Relaxed point defects in Al5Zn3Be2As5Te5 (P2221)

Each is one defect in a periodic cell, named by the atoms that it adds and removes. Nearby atoms may have rearranged, and its site needn't be the most stable one. Unless it was free, the lattice is the bulk crystal's, which may come from another functional.

S in place of one As atom (Al40As39Be16STe40Zn24, atomic moments summing to 0.1 μB), relaxed in HSE06:
160
Lattice="0 11.6091 0 0 5.8045 -11.6055 -28.976 0 0" pbc="T T T"
Be -18.956 8.694 -11.596
Zn -13.01 8.704 -11.604
Be -15.998 11.609 -11.601
Be -18.975 14.519 -11.603
Be -15.986 17.403 -11.602
Te -17.467 7.25 -10.309
Te -17.501 13.051 -10.308
As -5.523 7.252 -10.177
As -0.002 7.262 -10.161
Te -20.478 10.024 -10.229
As -26.193 10.138 -10.17
As -2.749 10.172 -10.151
Te -14.502 10.328 -10.151
As -28.941 13.068 -10.164
As -5.525 13.056 -10.177
Te -20.466 15.886 -10.208
As -26.193 15.995 -10.176
As -2.752 15.964 -10.153
S -23.47 7.287 -10.109
Te -8.549 10.058 -10.095
As -23.454 13.058 -10.142
Te -8.549 15.866 -10.096
Te -14.502 16.121 -10.147
Te -11.522 7.257 -9.997
Te -11.521 13.064 -9.996
Al -24.83 5.795 -8.681
Zn -18.951 5.793 -8.702
Be -13.003 5.798 -8.703
Zn -6.817 5.807 -8.71
Al -1.368 5.806 -8.708
Al -27.592 8.706 -8.71
Al -22.168 8.676 -8.699
Zn -15.982 8.701 -8.698
Be -10.031 8.703 -8.706
Al -4.145 8.714 -8.712
Al -24.852 11.618 -8.713
Zn -18.983 11.576 -8.703
Be -13.004 11.606 -8.703
Zn -6.817 11.61 -8.711
Al -1.351 11.621 -8.712
Al -27.568 14.528 -8.701
Al -22.144 14.493 -8.693
Zn -15.998 14.494 -8.703
Be -10.03 14.509 -8.707
Al -4.146 14.513 -8.71
Te -11.521 4.341 -7.413
Te -11.521 10.148 -7.414
As -28.97 4.354 -7.262
As -23.43 4.365 -7.271
Te -14.498 7.076 -7.25
As -26.202 7.259 -7.268
Te -8.55 7.347 -7.318
As -2.761 7.252 -7.272
As -23.473 10.144 -7.298
As -28.97 10.158 -7.261
As -2.755 13.055 -7.27
Te -8.549 13.151 -7.32
As -5.528 4.359 -7.243
Te -20.459 7.321 -7.206
As -5.528 10.163 -7.243
Te -14.501 12.883 -7.25
As -26.214 13.058 -7.249
Te -20.434 13.14 -7.189
Te -17.474 4.34 -7.088
Te -17.477 10.147 -7.09
Al -27.587 5.8 -5.825
Zn -22.167 5.808 -5.778
Be -15.99 5.797 -5.798
Zn -10.024 5.8 -5.804
Al -4.126 5.804 -5.809
Al -24.826 8.704 -5.805
Be -18.976 8.706 -5.813
Zn -13.004 8.7 -5.802
Al -6.84 8.706 -5.809
Al -1.377 8.704 -5.815
Al -27.601 11.613 -5.813
Zn -22.162 11.59 -5.828
Be -15.992 11.602 -5.794
Zn -10.023 11.606 -5.805
Al -4.124 11.608 -5.809
Al -24.825 14.514 -5.816
Be -18.963 14.504 -5.798
Zn -13.007 14.506 -5.8
Al -6.84 14.51 -5.81
Al -1.373 14.509 -5.811
Te -17.491 7.251 -4.523
Te -17.484 13.053 -4.503
Te -20.44 4.252 -4.411
As -26.209 4.36 -4.367
As -28.958 7.257 -4.369
As -5.526 7.252 -4.374
Te -20.444 10.06 -4.416
As -26.215 10.166 -4.37
As -23.453 13.041 -4.361
As -28.959 13.068 -4.351
As -5.526 13.056 -4.375
Te -8.548 4.254 -4.295
As -2.75 4.36 -4.35
Te -14.502 4.513 -4.346
As -23.454 7.264 -4.325
Te -8.549 10.06 -4.294
As -2.748 10.165 -4.348
Te -14.501 10.315 -4.348
Te -11.519 7.256 -4.191
Te -11.52 13.059 -4.192
Al -27.574 2.91 -2.893
Al -22.151 2.881 -2.916
Zn -15.993 2.89 -2.895
Be -10.031 2.899 -2.905
Al -4.148 2.906 -2.909
Al -24.849 5.808 -2.9
Zn -18.965 5.795 -2.897
Be -13.004 5.797 -2.901
Zn -6.819 5.806 -2.908
Al -1.358 5.81 -2.911
Al -27.582 8.705 -2.908
Al -22.142 8.712 -2.881
Zn -16 8.693 -2.905
Be -10.029 8.703 -2.903
Al -4.145 8.711 -2.908
Al -24.846 11.613 -2.914
Zn -18.973 11.594 -2.891
Be -13.005 11.6 -2.901
Zn -6.818 11.61 -2.908
Al -1.359 11.614 -2.904
Te -11.521 4.342 -1.608
Te -11.521 10.144 -1.611
As -2.761 1.446 -1.469
Te -8.55 1.544 -1.516
As -28.972 4.351 -1.457
As -23.43 4.359 -1.479
Te -14.502 7.077 -1.453
Te -8.549 7.348 -1.513
As -2.755 7.251 -1.469
As -28.966 10.154 -1.458
As -23.472 10.175 -1.454
Te -14.498 1.272 -1.449
As -26.209 1.434 -1.434
Te -20.457 1.545 -1.367
As -5.529 4.358 -1.441
As -26.218 7.25 -1.444
Te -20.435 7.348 -1.381
As -5.529 10.162 -1.442
Te -17.478 4.34 -1.283
Te -17.476 10.145 -1.286
Al -24.82 2.922 -0.052
Al -27.611 0.004 -0.005
Al -6.84 2.901 -0.005
Al -1.384 2.904 -0.013
Al -27.586 5.789 -0.014
Zn -22.165 5.817 -0.006
Zn -10.023 5.801 0
Al -4.126 5.805 -0.009
Al -24.829 8.698 -0.003
Zn -13.011 8.701 -0.001
Al -6.84 8.707 -0.004
Al -1.37 8.701 -0.01
Zn -22.159 11.605 -0.023
Zn -10.024 11.606 -0.003
Al -4.125 11.606 -0.007

S in place of one As atom (Al40As39Be16STe40Zn24, charge -1), loosely relaxed in HSE06:
160
Lattice="0 11.6091 0 0 5.8045 -11.6055 -28.976 0 0" pbc="T T T"
Al -4.156 5.827 -11.595
Al -27.518 5.875 -11.584
Be -18.992 8.685 -11.601
Zn -13.002 8.691 -11.602
Al -6.865 8.724 -11.592
Al -1.391 8.725 -11.595
Al -24.653 9.085 -11.552
Be -15.976 11.562 -11.598
Zn -10.035 11.609 -11.593
Al -4.124 11.628 -11.597
Al -24.804 14.487 -11.592
Be -18.909 14.461 -11.597
Zn -13.014 14.5 -11.596
Al -6.858 14.515 -11.592
Al -1.394 14.576 -11.598
Zn -22.054 17.251 -11.571
Be -15.988 17.408 -11.598
Zn -10.032 17.409 -11.599
Te -17.482 7.226 -10.317
Te -17.464 12.98 -10.309
As -5.55 7.271 -10.16
Te -20.506 9.97 -10.233
As -26.331 10.286 -10.182
As -5.532 13.065 -10.161
Te -20.325 15.787 -10.167
As 0.001 7.274 -10.149
Te -8.559 10.075 -10.072
As -2.766 10.179 -10.125
Te -14.48 10.295 -10.14
As -23.432 13.025 -10.147
As -0.034 13.131 -10.145
Te -8.556 15.873 -10.078
As -26.175 15.976 -10.149
As -2.791 16 -10.13
Te -14.502 16.109 -10.145
Te -11.518 7.246 -9.98
Te -11.521 13.06 -9.977
S -22.949 6.596 -9.61
Al -22.957 8.862 -9.587
Be -13.014 5.784 -8.697
Zn -6.826 5.809 -8.695
Al -1.381 5.827 -8.697
Al -27.574 8.728 -8.722
Zn -16.013 8.674 -8.71
Be -10.036 8.698 -8.695
Al -4.168 8.724 -8.691
Zn -18.996 11.489 -8.716
Al -24.898 11.645 -8.694
Be -13.006 11.591 -8.694
Zn -6.819 11.617 -8.691
Al -1.36 11.626 -8.691
Al -27.586 14.549 -8.692
Al -22.121 14.472 -8.691
Zn -16.011 14.466 -8.706
Be -10.033 14.505 -8.695
Al -4.156 14.519 -8.686
Al -24.744 5.652 -8.594
Zn -18.986 5.842 -8.598
As -23.472 10.079 -7.456
Te -11.514 4.339 -7.408
Te -11.516 10.138 -7.405
Te -14.493 7.063 -7.252
As -26.164 7.245 -7.295
Te -8.554 7.345 -7.305
As -2.774 7.271 -7.253
Te -20.422 7.474 -7.256
Te -8.553 13.15 -7.305
As -5.542 4.362 -7.223
As -0.016 4.374 -7.244
As -28.963 10.165 -7.237
As -5.538 10.174 -7.213
Te -14.485 12.871 -7.245
As -26.236 13.097 -7.219
Te -20.408 13.093 -7.201
As -2.755 13.067 -7.239
As -23.378 4.254 -7.134
Te -17.444 4.311 -7.079
Te -17.453 10.113 -7.071
Zn -21.988 5.884 -5.884
Al -24.793 8.75 -5.866
Zn -22.17 11.504 -5.925
Al -6.859 2.907 -5.791
Al -1.373 2.917 -5.77
Al -27.578 5.82 -5.826
Be -15.971 5.764 -5.791
Zn -10.033 5.801 -5.793
Al -4.142 5.815 -5.797
Be -18.938 8.602 -5.8
Zn -13.018 8.687 -5.8
Al -6.859 8.713 -5.79
Al -1.386 8.724 -5.791
Al -27.592 11.63 -5.777
Be -15.983 11.58 -5.801
Zn -10.031 11.6 -5.797
Al -4.131 11.62 -5.782
Be -18.939 14.468 -5.808
Zn -13.001 14.494 -5.797
Al -24.801 14.461 -5.732
Te -17.423 7.217 -4.49
Te -20.414 10.047 -4.453
Te -17.464 13.025 -4.501
Te -20.394 4.235 -4.433
As -26.211 4.371 -4.365
As -28.957 7.279 -4.358
As -23.406 7.306 -4.426
As -5.536 7.264 -4.36
As -26.182 10.191 -4.356
As -23.408 12.963 -4.35
As -5.541 13.066 -4.356
Te -8.552 4.267 -4.274
As -2.778 4.373 -4.332
Te -14.477 4.496 -4.334
Te -8.556 10.068 -4.273
As -2.755 10.183 -4.317
Te -14.483 10.31 -4.341
As -28.942 13.096 -4.304
Te -11.518 7.253 -4.177
Te -11.509 13.056 -4.178
Al -22.135 2.898 -2.958
Al -24.828 5.902 -3.013
Zn -15.999 2.878 -2.898
Be -10.029 2.899 -2.894
Al -4.167 2.916 -2.887
Zn -18.943 5.771 -2.898
Be -13.003 5.79 -2.889
Zn -6.82 5.815 -2.89
Al -1.371 5.825 -2.912
Al -27.569 8.748 -2.904
Al -22.124 8.721 -2.933
Zn -15.986 8.685 -2.887
Be -10.035 8.701 -2.892
Al -4.16 8.723 -2.891
Zn -18.994 11.578 -2.891
Be -13.003 11.597 -2.894
Zn -6.827 11.615 -2.891
Al -1.352 11.637 -2.876
Al -27.515 2.923 -2.831
Al -24.822 11.637 -2.844
Te -11.509 4.339 -1.603
As -23.384 4.517 -1.647
Te -11.516 10.142 -1.603
Te -8.553 1.545 -1.502
As -0.019 4.367 -1.455
As -26.213 7.273 -1.462
Te -8.555 7.345 -1.502
As -2.755 7.28 -1.456
Te -14.485 1.267 -1.446
Te -20.487 1.518 -1.365
As -2.775 1.462 -1.447
As -5.537 4.372 -1.414
Te -14.486 7.063 -1.436
Te -20.393 7.371 -1.422
As -23.44 10.141 -1.449
As -28.933 10.208 -1.425
As -5.544 10.169 -1.419
As -26.056 1.565 -1.318
Te -17.467 4.311 -1.275
Te -17.456 10.143 -1.279
Zn -22.072 5.814 -0.038
Al -27.674 5.883 -0.027
